Relaxed crystal structures

Ba2SrWO6 (P21/c), relaxed in r2SCAN:
{"group": "P2_1/n", "cell": {"a": 6.111, "b": 6.056, "c": 8.566, "beta": 89.36}, "sites": [["Ba", "4e", 0.0057, 0.5168, 0.251], ["Sr", "2a", 0, 0, 0], ["W", "2d", 0, 0, 0.5], ["O", "4e", 0.2622, 0.2964, 0.0363], ["O", "4e", 0.3026, 0.7437, 0.0391], ["O", "4e", 0.9308, 0.9886, 0.2809]]}

K2Ba2W3O12 (C2), relaxed in r2SCAN:
{"group": "C2", "cell": {"a": 10.357, "b": 6.79, "c": 10.098, "beta": 106.67}, "sites": [["K", "4c", 0.1527, 0, 0.4348], ["Ba", "4c", 0.703, -0.0649, 0.1505], ["W", "2a", 0, -0.0635, 0], ["W", "4c", 0.4251, -0.0585, 0.2971], ["O", "4c", 0.0316, 0.0831, 0.1516], ["O", "4c", 0.1486, 0.7957, 0.0145], ["O", "4c", 0.4314, -0.0401, 0.1244], ["O", "4c", 0.5979, 0.9169, 0.3925], ["O", "4c", 0.3562, 0.1683, 0.3372], ["O", "4c", 0.3276, 0.7338, 0.3224]]}

Ba2PbWO6 (P21/c), relaxed in r2SCAN:
{"group": "P2_1/n", "cell": {"a": 6.132, "b": 6.116, "c": 8.626, "beta": 89.25}, "sites": [["Ba", "4e", 0.0069, 0.5271, 0.2505], ["Pb", "2a", 0, 0, 0], ["W", "2d", 0, 0, 0.5], ["O", "4e", 0.2555, 0.3089, 0.0394], ["O", "4e", 0.3161, 0.7493, 0.0457], ["O", "4e", 0.9225, 0.9794, 0.2844]]}

Ba2PbWO6 (P21/c), relaxed in r2SCAN:
{"group": "P2_1/c", "cell": {"a": 6.13, "b": 6.118, "c": 10.518, "beta": 124.91}, "sites": [["Ba", "4e", 0.2572, 0.0272, 0.7504], ["Pb", "2a", 0, 0, 0], ["W", "2d", 0.5, 0, 0.5], ["O", "4e", 0.2071, 0.021, 0.2844], ["O", "4e", 0.2942, 0.6907, 0.0391], ["O", "4e", 0.3621, 0.2495, 0.5457]]}

K2BaWO5 (P4/n), relaxed in PBE:
{"group": "P4/n", "origin": 2, "cell": {"a": 6.293, "c": 7.962}, "sites": [["Ba", "2a", 0.25, 0.75, 0], ["K", "2b", 0.25, 0.75, 0.5], ["K", "2c", 0.25, 0.25, 0.6701], ["W", "2c", 0.25, 0.25, 0.2125], ["O", "2c", 0.25, 0.25, -0.014], ["O", "8g", 0.4872, 0.4247, 0.2635]]}

Na2BaWO5 (Ama2), relaxed in r2SCAN:
{"group": "Ama2", "cell": {"a": 8.049, "b": 8.693, "c": 8.154}, "sites": [["Na", "4a", 0, 0, 0.01], ["Na", "4b", 0.25, 0.237, 0.2678], ["Ba", "4a", 0, 0, 0.5267], ["W", "4b", 0.25, 0.265, 0.7678], ["O", "4b", 0.25, 0.2, 0.5467], ["O", "4b", 0.25, 0.3049, 0.9982], ["O", "4b", 0.25, 0.4702, 0.717], ["O", "8c", 0.0433, 0.1753, 0.7942]]}

K2BaWO5 (Imm2), relaxed in r2SCAN:
{"group": "Imm2", "cell": {"a": 5.964, "b": 12.542, "c": 3.979}, "sites": [["K", "4d", 0, 0.2222, 0.5], ["Ba", "2b", 0, 0.5, 0.0329], ["W", "2a", 0, 0, 0.0267], ["O", "2a", 0, 0, 0.4864], ["O", "8e", 0.2269, 0.1061, 0.9763]]}

K2Ba4W2O11 (P1), relaxed in r2SCAN:
{"group": "P1", "cell": {"a": 6.1, "b": 6.121, "c": 8.885, "alpha": 88.75, "beta": 89.88, "gamma": 89.54}, "sites": [["K", "1a", 0, 0, 0], ["K", "1a", 0.517, 0.5106, 0.5001], ["Ba", "1a", -0.0156, 0.527, 0.2236], ["Ba", "1a", 0.5167, 0.0102, 0.2154], ["Ba", "1a", 0.9955, 0.475, 0.7755], ["Ba", "1a", 0.4976, 0.9614, 0.7695], ["W", "1a", 0.4917, 0.4939, -0.0004], ["W", "1a", 0.0177, 0.0096, 0.5072], ["O", "1a", 0.2325, 0.3287, 0.0313], ["O", "1a", 0.7525, 0.6728, 0.9815], ["O", "1a", 0.3278, 0.7593, 0.0293], ["O", "1a", 0.6654, 0.2385, 0.962], ["O", "1a", 0.5518, 0.4614, 0.2148], ["O", "1a", 0.4336, 0.5235, 0.7857], ["O", "1a", 0.3068, 0.9284, 0.4782], ["O", "1a", 0.9308, 0.2989, 0.4915], ["O", "1a", 0.8192, 0.8009, 0.5637], ["O", "1a", -0.0461, -0.0312, 0.2995], ["O", "1a", 0.0834, 0.0559, 0.7141]]}

K2Ba4W2O11 (P1), relaxed in r2SCAN:
{"group": "P1", "cell": {"a": 6.11, "b": 6.241, "c": 8.652, "alpha": 88.76, "beta": 89.96, "gamma": 91.47}, "sites": [["K", "1a", 0, 0, 0], ["K", "1a", 0.4892, 0.4898, 0.5215], ["Ba", "1a", -0.0058, 0.5233, 0.2367], ["Ba", "1a", 0.4917, 0.0299, 0.2395], ["Ba", "1a", 0.9827, 0.4601, 0.7805], ["Ba", "1a", 0.512, 0.9663, 0.7698], ["W", "1a", 0.4918, 0.5018, 0.0155], ["W", "1a", -0.0082, -0.0054, 0.5087], ["O", "1a", 0.2372, 0.3174, 0.0468], ["O", "1a", 0.7548, 0.6787, 0.9946], ["O", "1a", 0.318, 0.7487, 0.0633], ["O", "1a", 0.665, 0.2516, 0.9675], ["O", "1a", 0.5614, 0.4585, 0.2322], ["O", "1a", 0.4174, 0.5501, 0.8054], ["O", "1a", 0.2138, 0.804, 0.4555], ["O", "1a", 0.7774, 0.1893, 0.577], ["O", "1a", 0.1951, 0.1563, 0.6169], ["O", "1a", 0.8285, 0.774, 0.5995], ["O", "1a", 0.938, 1.0582, 0.3044]]}

Na2Ba4W2O11 (Amm2), relaxed in r2SCAN:
{"group": "Amm2", "cell": {"a": 8.542, "b": 8.299, "c": 8.397}, "sites": [["Na", "2a", 0, 0, 0], ["Na", "2b", 0.5, 0, 0.4676], ["Ba", "8f", 0.2222, 0.2465, 0.2555], ["W", "2a", 0, 0, 0.5058], ["W", "2b", 0.5, 0, 0.9895], ["O", "2a", 0, 0, 0.2735], ["O", "2a", 0, 0, 0.7309], ["O", "2b", 0.5, 0, 0.204], ["O", "4c", 0.2288, 0, 0.5069], ["O", "4c", 0.2775, 0, 0.9752], ["O", "4d", 0, 0.2301, 0.4986], ["O", "4e", 0.5, 0.2002, 0.8917]]}

BaWO4 (I41/a), relaxed in PBE:
{"group": "I4_1/a", "origin": 2, "cell": {"a": 5.69, "c": 12.864}, "sites": [["Ba", "4b", 0, 0.25, 0.625], ["W", "4a", 0, 0.25, 0.125], ["O", "16f", 0.2323, 0.1284, 0.0472]]}
